Relaxed structures from a DFT study of these cases:
- a 2-atom Mn cluster on TiN(111), with a full layer of NH in the places of the next N
- a single Mn adatom on TiN(111), with a full layer of NH in the places of the next N
- a 3-atom Mn cluster on TiN(111), with a full layer of NH in the places of the next N
- a 4-atom Mn cluster on TiN(111), with a full layer of NH in the places of the next N
- a 5-atom Mn cluster on TiN(111), with a full layer of NH in the places of the next N
- a 6-atom Mn cluster on TiN(111), with a full layer of NH in the places of the next N

They can include metastable forms and reference structures, such as a clean host or a free molecule. Learned potentials proposed many of the starting structures, and made any amorphous part.

A slab (H12Mn5N48O12Ti48, net moment 6.1 μB), relaxed in r2SCAN+rVV10 with the first 48 atoms held:
125
Lattice="10.3475 0 0 -5.1737 8.9612 0 0 0 28.9" pbc="T T F"
O 1.725 0 2
O 6.898 0 2
O -0.862 1.494 2
O 4.311 1.494 2
O 1.725 2.987 2
O 6.898 2.987 2
O -0.862 4.481 2
O 4.311 4.481 2
O -3.449 5.974 2
O 1.725 5.974 2
O -0.862 7.468 2
O 4.311 7.468 2
Ti 3.449 0 2.95
Ti 8.623 0 2.95
Ti 0.862 1.494 2.95
Ti 6.036 1.494 2.95
Ti -1.725 2.987 2.95
Ti 3.449 2.987 2.95
Ti 0.862 4.481 2.95
Ti 6.036 4.481 2.95
Ti -1.725 5.974 2.95
Ti 3.449 5.974 2.95
Ti -4.312 7.468 2.95
Ti 0.862 7.468 2.95
N 0 0 4.17
N 5.174 0 4.17
N 2.587 1.494 4.17
N 7.761 1.494 4.17
N 0 2.987 4.17
N 5.174 2.987 4.17
N -2.587 4.481 4.17
N 2.587 4.481 4.17
N 0 5.974 4.17
N 5.174 5.974 4.17
N -2.587 7.468 4.17
N 2.587 7.468 4.17
Ti 1.725 0 5.389
Ti 6.898 0 5.389
Ti -0.862 1.494 5.389
Ti 4.311 1.494 5.389
Ti 1.725 2.987 5.389
Ti 6.898 2.987 5.389
Ti -0.862 4.481 5.389
Ti 4.311 4.481 5.389
Ti -3.449 5.974 5.389
Ti 1.725 5.974 5.389
Ti -0.862 7.468 5.389
Ti 4.311 7.468 5.389
N 3.449 0.001 6.617
N 8.622 0.004 6.616
N 0.862 1.497 6.619
N 6.041 1.491 6.618
N -1.721 2.992 6.619
N 3.453 2.985 6.618
N 0.867 4.485 6.619
N 6.037 4.479 6.619
N -1.725 5.976 6.618
N 3.449 5.973 6.616
N 0.865 7.469 6.613
N 6.029 7.47 6.616
Ti 0.004 5.985 7.847
Ti 2.589 7.468 7.839
Ti 0.006 8.954 7.846
Ti -0.002 0.005 7.853
Ti 2.582 1.495 7.863
Ti 7.764 1.507 7.855
Ti 0.017 3.004 7.857
Ti 5.192 2.973 7.856
Ti 2.593 4.47 7.854
Ti 7.756 4.483 7.863
Ti 5.172 5.973 7.853
Ti -2.607 7.47 7.853
N 4.325 4.481 9.05
N -0.861 7.469 9.042
N 6.894 0.008 9.06
N -0.849 1.496 9.05
N 4.309 1.498 9.052
N 1.721 2.99 9.08
N 6.894 2.988 9.08
N -0.865 4.48 9.052
N 1.721 5.969 9.06
N 6.891 5.98 9.062
N 4.321 7.469 9.061
N -3.456 8.959 9.062
Ti 0.831 1.49 10.244
Ti 3.456 3.023 10.22
Ti 8.629 2.956 10.219
Ti 6.005 4.489 10.244
Ti -1.703 5.99 10.201
Ti 3.434 5.992 10.225
Ti 3.433 8.947 10.225
Ti -1.703 8.952 10.2
Ti 6.008 1.476 10.296
Ti 0.834 4.503 10.295
Ti 0.865 7.471 10.286
Ti 6.017 7.471 10.27
N -0.024 5.986 11.388
N 2.598 7.469 11.381
N -0.024 8.952 11.388
N 0.019 0.002 11.456
N 2.64 1.488 11.518
N 7.736 1.526 11.481
N 0.01 2.972 11.466
N 5.183 3.004 11.466
N 2.563 4.45 11.481
N -2.534 4.489 11.517
N 5.193 5.974 11.456
N -2.57 7.47 11.552
H 3.505 1.42 12.067
H -1.668 4.554 12.067
H -1.717 7.469 12.12
H 7.938 0.943 12.296
H -0.543 2.753 12.301
H 4.63 3.223 12.301
H 2.761 5.036 12.295
H 4.619 6.066 12.299
H 4.617 8.868 12.298
H 0.053 5.992 12.404
H 2.529 7.467 12.397
H 0.052 8.942 12.405
Mn 1.67 0.1 12.719
Mn 1.709 2.945 12.717
Mn 6.882 3.031 12.717
Mn 6.845 5.876 12.719
Mn -3.629 7.468 14.751

A slab (H12Mn5N48O12Ti48, net moment 5.7 μB), relaxed in r2SCAN+rVV10 with the first 48 atoms held:
125
Lattice="10.3475 0 0 -5.1737 8.9612 0 0 0 28.9" pbc="T T F"
O 1.725 0 2
O 6.898 0 2
O -0.862 1.494 2
O 4.311 1.494 2
O 1.725 2.987 2
O 6.898 2.987 2
O -0.862 4.481 2
O 4.311 4.481 2
O -3.449 5.974 2
O 1.725 5.974 2
O -0.862 7.468 2
O 4.311 7.468 2
Ti 3.449 0 2.95
Ti 8.623 0 2.95
Ti 0.862 1.494 2.95
Ti 6.036 1.494 2.95
Ti -1.725 2.987 2.95
Ti 3.449 2.987 2.95
Ti 0.862 4.481 2.95
Ti 6.036 4.481 2.95
Ti -1.725 5.974 2.95
Ti 3.449 5.974 2.95
Ti -4.312 7.468 2.95
Ti 0.862 7.468 2.95
N 0 0 4.17
N 5.174 0 4.17
N 2.587 1.494 4.17
N 7.761 1.494 4.17
N 0 2.987 4.17
N 5.174 2.987 4.17
N -2.587 4.481 4.17
N 2.587 4.481 4.17
N 0 5.974 4.17
N 5.174 5.974 4.17
N -2.587 7.468 4.17
N 2.587 7.468 4.17
Ti 1.725 0 5.389
Ti 6.898 0 5.389
Ti -0.862 1.494 5.389
Ti 4.311 1.494 5.389
Ti 1.725 2.987 5.389
Ti 6.898 2.987 5.389
Ti -0.862 4.481 5.389
Ti 4.311 4.481 5.389
Ti -3.449 5.974 5.389
Ti 1.725 5.974 5.389
Ti -0.862 7.468 5.389
Ti 4.311 7.468 5.389
N 3.449 0.002 6.617
N 0.862 1.498 6.619
N 6.037 1.492 6.615
N 3.448 2.991 6.615
N 8.621 2.988 6.617
N 0.861 4.481 6.618
N 6.033 4.483 6.615
N -1.728 5.976 6.619
N 3.45 5.972 6.616
N -4.311 7.469 6.618
N 0.864 7.465 6.615
N 3.45 8.958 6.615
Ti -0.005 0.012 7.846
Ti 2.589 1.516 7.848
Ti 5.173 2.988 7.839
Ti 7.74 4.49 7.848
Ti -0.008 5.985 7.846
Ti 2.59 7.463 7.849
Ti 7.769 1.482 7.853
Ti -0.001 2.987 7.863
Ti 2.582 4.476 7.85
Ti 5.18 5.976 7.85
Ti -2.586 7.469 7.863
Ti 0.005 8.949 7.852
N 1.716 0.009 9.046
N 4.314 1.496 9.041
N 6.895 2.986 9.042
N -0.865 4.492 9.046
N 1.721 5.984 9.05
N 4.305 7.476 9.05
N 9.488 1.484 9.066
N 1.726 2.98 9.079
N 4.317 4.472 9.055
N -3.443 5.97 9.079
N -0.856 7.46 9.065
N 1.729 8.954 9.06
Ti 3.452 0.002 10.183
Ti 6.027 1.51 10.199
Ti 8.619 2.986 10.183
Ti 0.887 4.498 10.217
Ti 3.457 5.963 10.204
Ti 6.009 7.455 10.217
Ti 0.873 1.451 10.265
Ti 3.479 2.981 10.29
Ti 6.027 4.452 10.291
Ti -1.692 5.944 10.265
Ti 0.881 7.445 10.262
Ti 3.46 8.934 10.264
N 5.192 2.955 11.399
N 2.589 7.464 11.449
N 5.159 0.018 11.533
N 10.332 0.001 11.465
N 2.594 1.482 11.453
N 7.753 1.515 11.533
N -0.044 3.018 11.494
N 2.569 4.448 11.468
N -2.58 4.469 11.453
N 0.008 5.988 11.464
N 5.211 5.975 11.469
N -2.591 7.522 11.494
H 4.833 0.795 12.117
H 7.244 2.187 12.117
H -0.411 3.709 12.16
H -3.004 8.186 12.158
H 0.404 5.605 12.332
H 2.837 7.015 12.336
H 5.294 8.427 12.331
H 2.823 1.068 12.366
H 5.142 3.042 12.415
H -2.335 4.065 12.367
H 2.835 4.878 12.357
H 4.702 5.967 12.357
Mn 1.674 2.91 12.722
Mn -3.357 5.981 12.721
Mn -0.839 1.458 12.771
Mn -0.842 7.429 12.771
Mn 1.759 8.902 12.769

A slab (H12Mn5N48O12Ti48, net moment 5.8 μB), relaxed in r2SCAN+rVV10 with the first 48 atoms held:
125
Lattice="10.3475 0 0 -5.1737 8.9612 0 0 0 28.9" pbc="T T F"
O 1.725 0 2
O 6.898 0 2
O -0.862 1.494 2
O 4.311 1.494 2
O 1.725 2.987 2
O 6.898 2.987 2
O -0.862 4.481 2
O 4.311 4.481 2
O -3.449 5.974 2
O 1.725 5.974 2
O -0.862 7.468 2
O 4.311 7.468 2
Ti 3.449 0 2.95
Ti 8.623 0 2.95
Ti 0.862 1.494 2.95
Ti 6.036 1.494 2.95
Ti -1.725 2.987 2.95
Ti 3.449 2.987 2.95
Ti 0.862 4.481 2.95
Ti 6.036 4.481 2.95
Ti -1.725 5.974 2.95
Ti 3.449 5.974 2.95
Ti -4.312 7.468 2.95
Ti 0.862 7.468 2.95
N 0 0 4.17
N 5.174 0 4.17
N 2.587 1.494 4.17
N 7.761 1.494 4.17
N 0 2.987 4.17
N 5.174 2.987 4.17
N -2.587 4.481 4.17
N 2.587 4.481 4.17
N 0 5.974 4.17
N 5.174 5.974 4.17
N -2.587 7.468 4.17
N 2.587 7.468 4.17
Ti 1.725 0 5.389
Ti 6.898 0 5.389
Ti -0.862 1.494 5.389
Ti 4.311 1.494 5.389
Ti 1.725 2.987 5.389
Ti 6.898 2.987 5.389
Ti -0.862 4.481 5.389
Ti 4.311 4.481 5.389
Ti -3.449 5.974 5.389
Ti 1.725 5.974 5.389
Ti -0.862 7.468 5.389
Ti 4.311 7.468 5.389
N 3.446 0.005 6.613
N 8.621 0 6.616
N 0.855 1.497 6.613
N 6.033 1.495 6.615
N 3.45 2.992 6.612
N 8.617 2.981 6.619
N 0.866 4.472 6.617
N 6.039 4.481 6.616
N -1.724 5.971 6.619
N 3.458 5.976 6.616
N -4.311 7.473 6.615
N 0.864 7.464 6.617
Ti 0.002 0.009 7.85
Ti 5.175 0.006 7.837
Ti 2.573 1.512 7.832
Ti 5.166 2.99 7.844
Ti -2.594 7.469 7.839
Ti 7.742 1.473 7.86
Ti -0.023 2.983 7.858
Ti 2.6 4.495 7.851
Ti 7.762 4.473 7.864
Ti 0.013 5.951 7.852
Ti 5.204 5.98 7.857
Ti 2.593 7.465 7.856
N 4.318 1.502 9.046
N 4.321 4.48 9.05
N -0.855 7.452 9.034
N 1.71 0.003 9.05
N 6.899 0.012 9.065
N 9.479 1.491 9.061
N 1.716 3.001 9.057
N 6.904 2.984 9.065
N -0.866 4.47 9.067
N 1.736 5.969 9.061
N 6.89 5.981 9.07
N 4.311 7.464 9.061
Ti 3.431 0.023 10.184
Ti 8.645 0.033 10.246
Ti 3.466 2.963 10.25
Ti 0.877 4.448 10.247
Ti 6 4.473 10.243
Ti 3.463 5.936 10.23
Ti -1.744 5.977 10.186
Ti 0.874 7.489 10.174
Ti 0.873 1.475 10.261
Ti 6.036 1.529 10.3
Ti -1.696 2.961 10.253
Ti 6.005 7.494 10.298
N -0.008 0.013 11.401
N 2.59 1.49 11.367
N 5.166 2.996 11.395
N -0.014 6.027 11.437
N -2.576 7.471 11.431
N -0.02 8.954 11.399
N 7.721 1.407 11.535
N -0.03 3.055 11.52
N 2.568 4.509 11.481
N 5.238 5.962 11.509
N 2.624 7.422 11.538
N 7.781 4.435 11.552
H -0.464 6.818 11.913
H 7.261 3.738 12.099
H 3.483 7.591 12.076
H 4.599 0.149 12.254
H 0.386 2.532 12.294
H 2.809 3.899 12.267
H 4.656 5.782 12.331
H -2.405 8.045 12.264
H 0.04 0.05 12.418
H 2.621 1.463 12.385
H 8.175 1.806 12.358
H 5.119 2.973 12.412
Mn 1.681 5.949 12.698
Mn -3.326 6.006 12.71
Mn 1.552 8.795 12.737
Mn -0.815 4.621 12.759
Mn -0.315 7.149 14.345

A slab (H12Mn5N48O12Ti48, net moment 4.7 μB), relaxed in r2SCAN+rVV10 with the first 48 atoms held:
125
Lattice="10.3475 0 0 -5.1737 8.9612 0 0 0 28.9" pbc="T T F"
O 1.725 0 2
O 6.898 0 2
O -0.862 1.494 2
O 4.311 1.494 2
O 1.725 2.987 2
O 6.898 2.987 2
O -0.862 4.481 2
O 4.311 4.481 2
O -3.449 5.974 2
O 1.725 5.974 2
O -0.862 7.468 2
O 4.311 7.468 2
Ti 3.449 0 2.95
Ti 8.623 0 2.95
Ti 0.862 1.494 2.95
Ti 6.036 1.494 2.95
Ti -1.725 2.987 2.95
Ti 3.449 2.987 2.95
Ti 0.862 4.481 2.95
Ti 6.036 4.481 2.95
Ti -1.725 5.974 2.95
Ti 3.449 5.974 2.95
Ti -4.312 7.468 2.95
Ti 0.862 7.468 2.95
N 0 0 4.17
N 5.174 0 4.17
N 2.587 1.494 4.17
N 7.761 1.494 4.17
N 0 2.987 4.17
N 5.174 2.987 4.17
N -2.587 4.481 4.17
N 2.587 4.481 4.17
N 0 5.974 4.17
N 5.174 5.974 4.17
N -2.587 7.468 4.17
N 2.587 7.468 4.17
Ti 1.725 0 5.389
Ti 6.898 0 5.389
Ti -0.862 1.494 5.389
Ti 4.311 1.494 5.389
Ti 1.725 2.987 5.389
Ti 6.898 2.987 5.389
Ti -0.862 4.481 5.389
Ti 4.311 4.481 5.389
Ti -3.449 5.974 5.389
Ti 1.725 5.974 5.389
Ti -0.862 7.468 5.389
Ti 4.311 7.468 5.389
N 3.445 0.001 6.617
N 0.862 1.492 6.618
N 6.038 1.494 6.615
N -1.72 2.984 6.618
N 3.453 2.988 6.623
N 0.862 4.483 6.621
N 6.04 4.478 6.618
N -1.725 5.976 6.617
N 3.45 5.976 6.619
N 0.859 7.47 6.616
N 6.033 7.464 6.616
N 3.446 8.958 6.615
Ti 5.161 0.014 7.845
Ti -2.566 4.478 7.844
Ti 2.576 7.469 7.849
Ti 5.164 8.95 7.834
Ti 2.59 1.492 7.857
Ti 7.769 1.485 7.852
Ti 0.002 2.986 7.859
Ti 5.192 2.979 7.862
Ti 2.593 4.491 7.856
Ti -0.008 5.983 7.858
Ti 5.184 5.965 7.854
Ti -2.599 7.468 7.852
N 6.9 0.004 9.046
N -3.449 5.974 9.048
N 4.311 1.492 9.072
N 9.478 1.494 9.059
N 1.73 2.992 9.052
N 6.901 2.995 9.053
N -0.865 4.478 9.069
N 4.32 4.474 9.066
N 1.72 5.977 9.061
N -0.859 7.475 9.051
N 4.308 7.459 9.056
N -3.443 8.954 9.055
Ti 0.857 1.461 10.204
Ti 6.059 1.468 10.229
Ti 3.426 2.996 10.218
Ti 0.883 4.475 10.197
Ti 6.052 4.518 10.234
Ti -1.768 5.985 10.224
Ti 0.889 7.506 10.218
Ti 8.641 0.016 10.256
Ti 8.561 2.982 10.262
Ti 3.451 5.984 10.273
Ti -4.304 7.487 10.25
Ti -1.695 8.922 10.278
N 7.764 1.487 11.394
N 2.575 4.463 11.409
N -2.593 7.467 11.393
N -5.172 8.957 11.39
N 5.169 0.057 11.504
N 2.554 1.475 11.545
N 5.218 3.008 11.529
N -2.524 4.5 11.541
N 5.15 5.918 11.503
N -0.007 6.046 11.526
N 2.555 7.429 11.527
N 0.016 2.932 11.572
H -0.44 2.133 12.028
H -0.504 6.78 12.045
H 2.089 0.735 12.081
H 6.068 2.947 12.1
H 7.183 4.72 12.308
H 5.404 6.505 12.301
H 2.945 7.998 12.283
H 0.475 8.618 12.314
H 7.712 1.449 12.412
H -2.623 7.423 12.411
H 5.172 8.924 12.409
Mn -0.763 4.491 12.632
Mn 1.759 5.894 12.632
Mn 4.285 1.568 12.742
Mn 1.764 3.127 12.747
Mn 4.184 4.435 12.661
H 0.886 4.602 13.709

A slab (H12Mn5N48O12Ti48, net moment 5.3 μB), relaxed in RPBE with the first 48 atoms held:
125
Lattice="10.3475 0 0 -5.1737 8.9612 0 0 0 28.9" pbc="T T F"
O 1.725 0 2
O 6.898 0 2
O -0.862 1.494 2
O 4.311 1.494 2
O 1.725 2.987 2
O 6.898 2.987 2
O -0.862 4.481 2
O 4.311 4.481 2
O -3.449 5.974 2
O 1.725 5.974 2
O -0.862 7.468 2
O 4.311 7.468 2
Ti 3.449 0 2.95
Ti 8.623 0 2.95
Ti 0.862 1.494 2.95
Ti 6.036 1.494 2.95
Ti -1.725 2.987 2.95
Ti 3.449 2.987 2.95
Ti 0.862 4.481 2.95
Ti 6.036 4.481 2.95
Ti -1.725 5.974 2.95
Ti 3.449 5.974 2.95
Ti -4.312 7.468 2.95
Ti 0.862 7.468 2.95
N 0 0 4.17
N 5.174 0 4.17
N 2.587 1.494 4.17
N 7.761 1.494 4.17
N 0 2.987 4.17
N 5.174 2.987 4.17
N -2.587 4.481 4.17
N 2.587 4.481 4.17
N 0 5.974 4.17
N 5.174 5.974 4.17
N -2.587 7.468 4.17
N 2.587 7.468 4.17
Ti 1.725 0 5.389
Ti 6.898 0 5.389
Ti -0.862 1.494 5.389
Ti 4.311 1.494 5.389
Ti 1.725 2.987 5.389
Ti 6.898 2.987 5.389
Ti -0.862 4.481 5.389
Ti 4.311 4.481 5.389
Ti -3.449 5.974 5.389
Ti 1.725 5.974 5.389
Ti -0.862 7.468 5.389
Ti 4.311 7.468 5.389
N 6.037 1.492 6.648
N 3.449 2.991 6.649
N 6.033 4.483 6.649
N 3.45 5.972 6.65
N 0.864 7.465 6.647
N 3.451 8.959 6.647
N 3.449 0.003 6.65
N 0.862 1.499 6.653
N -1.726 2.989 6.65
N 0.86 4.481 6.651
N -1.729 5.977 6.653
N -4.311 7.47 6.651
Ti -0.004 0.013 7.898
Ti 2.589 1.517 7.902
Ti 7.769 1.481 7.905
Ti -0.001 2.988 7.917
Ti 5.173 2.988 7.894
Ti 2.582 4.474 7.902
Ti 7.74 4.49 7.902
Ti -0.009 5.984 7.898
Ti 5.182 5.975 7.902
Ti -2.587 7.469 7.917
Ti 2.588 7.466 7.901
Ti 0.007 8.948 7.905
N 1.718 0.007 9.121
N 4.316 1.494 9.115
N 9.488 1.485 9.139
N 6.896 2.983 9.115
N -0.865 4.49 9.121
N 4.316 4.473 9.126
N 1.722 5.983 9.122
N -0.856 7.461 9.139
N 4.305 7.475 9.121
N 1.728 8.955 9.131
N 1.724 2.979 9.153
N -3.442 5.971 9.153
Ti 3.451 0.006 10.279
Ti 6.027 1.509 10.291
Ti 8.617 2.988 10.279
Ti 0.891 4.5 10.311
Ti 3.457 5.96 10.295
Ti 6.005 7.453 10.311
Ti 0.873 1.447 10.354
Ti 3.476 2.984 10.384
Ti 6.026 4.456 10.384
Ti -1.69 5.942 10.354
Ti 0.883 7.446 10.352
Ti 3.458 8.933 10.352
N 5.19 2.959 11.519
N 10.326 0 11.595
N 2.597 1.479 11.585
N -2.579 4.465 11.585
N 2.571 4.451 11.603
N 0.011 5.992 11.595
N 5.208 5.973 11.603
N 2.591 7.461 11.577
N 5.154 0.029 11.709
N 7.745 1.525 11.709
N -0.058 3.032 11.657
N -2.597 7.54 11.657
H 4.816 0.867 12.207
H 7.189 2.237 12.207
H -0.448 3.775 12.257
H -3.046 8.251 12.255
H 2.831 1.069 12.507
H 5.134 3.056 12.538
H -2.34 4.058 12.508
H 2.843 4.881 12.498
H 0.433 5.611 12.457
H 4.7 5.948 12.498
H 2.858 7.009 12.464
H 5.272 8.405 12.457
Mn 1.649 2.9 12.796
Mn -3.335 5.997 12.797
Mn 1.758 8.902 12.846
Mn -0.844 1.465 12.855
Mn -0.847 7.438 12.855

A slab (H12Mn5N48O12Ti48, net moment 4.3 μB), relaxed in PBEsol with the first 48 atoms held:
125
Lattice="10.3475 0 0 -5.1737 8.9612 0 0 0 28.9" pbc="T T F"
O 1.725 0 2
O 6.898 0 2
O -0.862 1.494 2
O 4.311 1.494 2
O 1.725 2.987 2
O 6.898 2.987 2
O -0.862 4.481 2
O 4.311 4.481 2
O -3.449 5.974 2
O 1.725 5.974 2
O -0.862 7.468 2
O 4.311 7.468 2
Ti 3.449 0 2.95
Ti 8.623 0 2.95
Ti 0.862 1.494 2.95
Ti 6.036 1.494 2.95
Ti -1.725 2.987 2.95
Ti 3.449 2.987 2.95
Ti 0.862 4.481 2.95
Ti 6.036 4.481 2.95
Ti -1.725 5.974 2.95
Ti 3.449 5.974 2.95
Ti -4.312 7.468 2.95
Ti 0.862 7.468 2.95
N 0 0 4.17
N 5.174 0 4.17
N 2.587 1.494 4.17
N 7.761 1.494 4.17
N 0 2.987 4.17
N 5.174 2.987 4.17
N -2.587 4.481 4.17
N 2.587 4.481 4.17
N 0 5.974 4.17
N 5.174 5.974 4.17
N -2.587 7.468 4.17
N 2.587 7.468 4.17
Ti 1.725 0 5.389
Ti 6.898 0 5.389
Ti -0.862 1.494 5.389
Ti 4.311 1.494 5.389
Ti 1.725 2.987 5.389
Ti 6.898 2.987 5.389
Ti -0.862 4.481 5.389
Ti 4.311 4.481 5.389
Ti -3.449 5.974 5.389
Ti 1.725 5.974 5.389
Ti -0.862 7.468 5.389
Ti 4.311 7.468 5.389
N 3.452 0.002 6.609
N 8.623 0.003 6.601
N 0.865 1.498 6.606
N 6.035 1.492 6.61
N 3.451 2.987 6.603
N 8.617 2.985 6.609
N 0.861 4.477 6.602
N 6.035 4.481 6.605
N -1.731 5.975 6.603
N 3.453 5.973 6.604
N -4.307 7.472 6.606
N 0.861 7.467 6.602
Ti 10.339 0.005 7.807
Ti 2.603 1.501 7.823
Ti -0.005 2.988 7.836
Ti 5.173 2.992 7.818
Ti 2.587 4.472 7.822
Ti 7.747 4.482 7.818
Ti -0.008 5.967 7.801
Ti 5.188 5.973 7.829
Ti -2.584 7.471 7.843
Ti 2.595 7.472 7.793
Ti 0.004 8.95 7.846
Ti 7.761 1.478 7.854
N 1.737 0.007 9.028
N 4.309 1.497 9.038
N 9.476 1.493 9.017
N 1.713 2.994 9.019
N 6.894 2.968 9.047
N -0.872 4.47 9.021
N 4.314 4.486 9.011
N -3.446 5.986 9.02
N 1.731 5.957 9.011
N -0.86 7.468 9.015
N 4.323 7.483 9.029
N 1.722 8.958 9.003
Ti 0.867 1.448 10.147
Ti -1.691 5.929 10.146
Ti 0.915 7.423 10.13
Ti 5.967 1.495 10.241
Ti -1.718 3.025 10.223
Ti 3.465 3.033 10.225
Ti 0.82 4.509 10.232
Ti 6.007 4.481 10.222
Ti 3.468 5.975 10.181
Ti -4.307 7.513 10.231
Ti 3.428 8.947 10.202
Ti 3.439 0.036 10.258
N 5.174 3.037 11.349
N 10.277 0.01 11.42
N 2.566 1.583 11.376
N 2.568 4.483 11.444
N 7.692 4.478 11.404
N 0.011 6.056 11.389
N 2.61 7.444 11.418
N 5.212 5.996 11.451
N 7.719 1.495 11.67
N 4.915 0.371 11.895
N -0.305 3.451 11.937
N -2.761 7.934 11.908
H 7.129 2.256 12.069
Mn -0.899 7.535 12.109
Mn -0.731 1.625 12.191
Mn 1.484 2.952 12.158
H 0.463 5.676 12.243
Mn -3.253 6.151 12.151
H 5.223 8.356 12.246
Mn 1.53 8.832 12.198
H 2.827 1.177 12.292
H 7.884 4.042 12.324
H 2.904 7.021 12.319
H 5.086 3.112 12.369
H 2.836 4.857 12.372
H 4.768 5.911 12.383
H 4.568 1.129 12.513
H -0.706 4.203 12.526
H -3.216 8.634 12.526

A slab (H12Mn5N48O12Ti48, net moment 4.4 μB), relaxed in RPBE with the first 48 atoms held:
125
Lattice="10.3475 0 0 -5.1737 8.9612 0 0 0 28.9" pbc="T T F"
O 1.725 0 2
O 6.898 0 2
O -0.862 1.494 2
O 4.311 1.494 2
O 1.725 2.987 2
O 6.898 2.987 2
O -0.862 4.481 2
O 4.311 4.481 2
O -3.449 5.974 2
O 1.725 5.974 2
O -0.862 7.468 2
O 4.311 7.468 2
Ti 3.449 0 2.95
Ti 8.623 0 2.95
Ti 0.862 1.494 2.95
Ti 6.036 1.494 2.95
Ti -1.725 2.987 2.95
Ti 3.449 2.987 2.95
Ti 0.862 4.481 2.95
Ti 6.036 4.481 2.95
Ti -1.725 5.974 2.95
Ti 3.449 5.974 2.95
Ti -4.312 7.468 2.95
Ti 0.862 7.468 2.95
N 0 0 4.17
N 5.174 0 4.17
N 2.587 1.494 4.17
N 7.761 1.494 4.17
N 0 2.987 4.17
N 5.174 2.987 4.17
N -2.587 4.481 4.17
N 2.587 4.481 4.17
N 0 5.974 4.17
N 5.174 5.974 4.17
N -2.587 7.468 4.17
N 2.587 7.468 4.17
Ti 1.725 0 5.389
Ti 6.898 0 5.389
Ti -0.862 1.494 5.389
Ti 4.311 1.494 5.389
Ti 1.725 2.987 5.389
Ti 6.898 2.987 5.389
Ti -0.862 4.481 5.389
Ti 4.311 4.481 5.389
Ti -3.449 5.974 5.389
Ti 1.725 5.974 5.389
Ti -0.862 7.468 5.389
Ti 4.311 7.468 5.389
N 3.446 0.005 6.646
N 0.857 1.496 6.644
N 6.032 1.494 6.647
N 3.449 2.993 6.645
N 6.038 4.482 6.649
N -4.31 7.473 6.648
N 3.447 8.96 6.649
N 8.617 2.982 6.65
N 0.867 4.474 6.65
N -1.722 5.971 6.652
N 3.457 5.976 6.65
N 0.865 7.464 6.651
Ti 0.003 0.009 7.9
Ti 5.175 0.004 7.893
Ti 2.574 1.513 7.884
Ti 7.739 1.471 7.914
Ti -0.019 2.986 7.905
Ti 5.167 2.988 7.899
Ti 2.6 4.496 7.907
Ti 7.76 4.473 7.914
Ti 0.014 5.95 7.909
Ti 5.205 5.982 7.913
Ti -2.592 7.47 7.893
Ti 2.595 7.464 7.913
N 1.713 -0.001 9.122
N 6.897 0.009 9.141
N 4.318 1.501 9.121
N 9.479 1.489 9.127
N 1.714 3.003 9.13
N 6.905 2.986 9.135
N -0.864 4.472 9.143
N 4.32 4.484 9.127
N 1.734 5.973 9.145
N 6.892 5.98 9.143
N -0.853 7.452 9.109
N 4.31 7.46 9.135
Ti 3.432 0.024 10.277
Ti 8.648 0.028 10.337
Ti 0.877 1.472 10.342
Ti -1.692 2.956 10.333
Ti 3.458 2.963 10.342
Ti 5.995 4.47 10.332
Ti 3.46 5.93 10.339
Ti -1.743 5.986 10.277
Ti 0.865 7.495 10.276
Ti 6.04 1.532 10.399
Ti 0.883 4.447 10.356
Ti 6.003 7.486 10.399
N -0.002 0.013 11.516
N 2.589 1.488 11.484
N 5.166 2.994 11.514
N 5.162 0.001 11.554
N 7.738 1.42 11.646
N -0.024 3.035 11.637
N 2.567 4.504 11.622
N -0.035 6.034 11.581
N 5.245 5.955 11.649
N -2.58 7.474 11.557
N 7.767 4.405 11.703
N 2.653 7.434 11.699
H -0.463 6.817 12.104
H 7.211 3.681 12.185
H 3.55 7.585 12.187
H 4.567 0.178 12.374
H 0.385 2.515 12.424
H 2.792 3.904 12.425
H -2.415 8.049 12.395
H 0.043 0.062 12.537
H 2.59 1.48 12.508
H 8.188 1.819 12.479
H 5.101 2.987 12.535
H 4.658 5.769 12.471
Mn -0.848 4.574 12.806
Mn -3.285 5.984 12.816
Mn 1.649 6.004 12.792
Mn 1.603 8.803 12.836
Mn -0.298 6.338 14.629
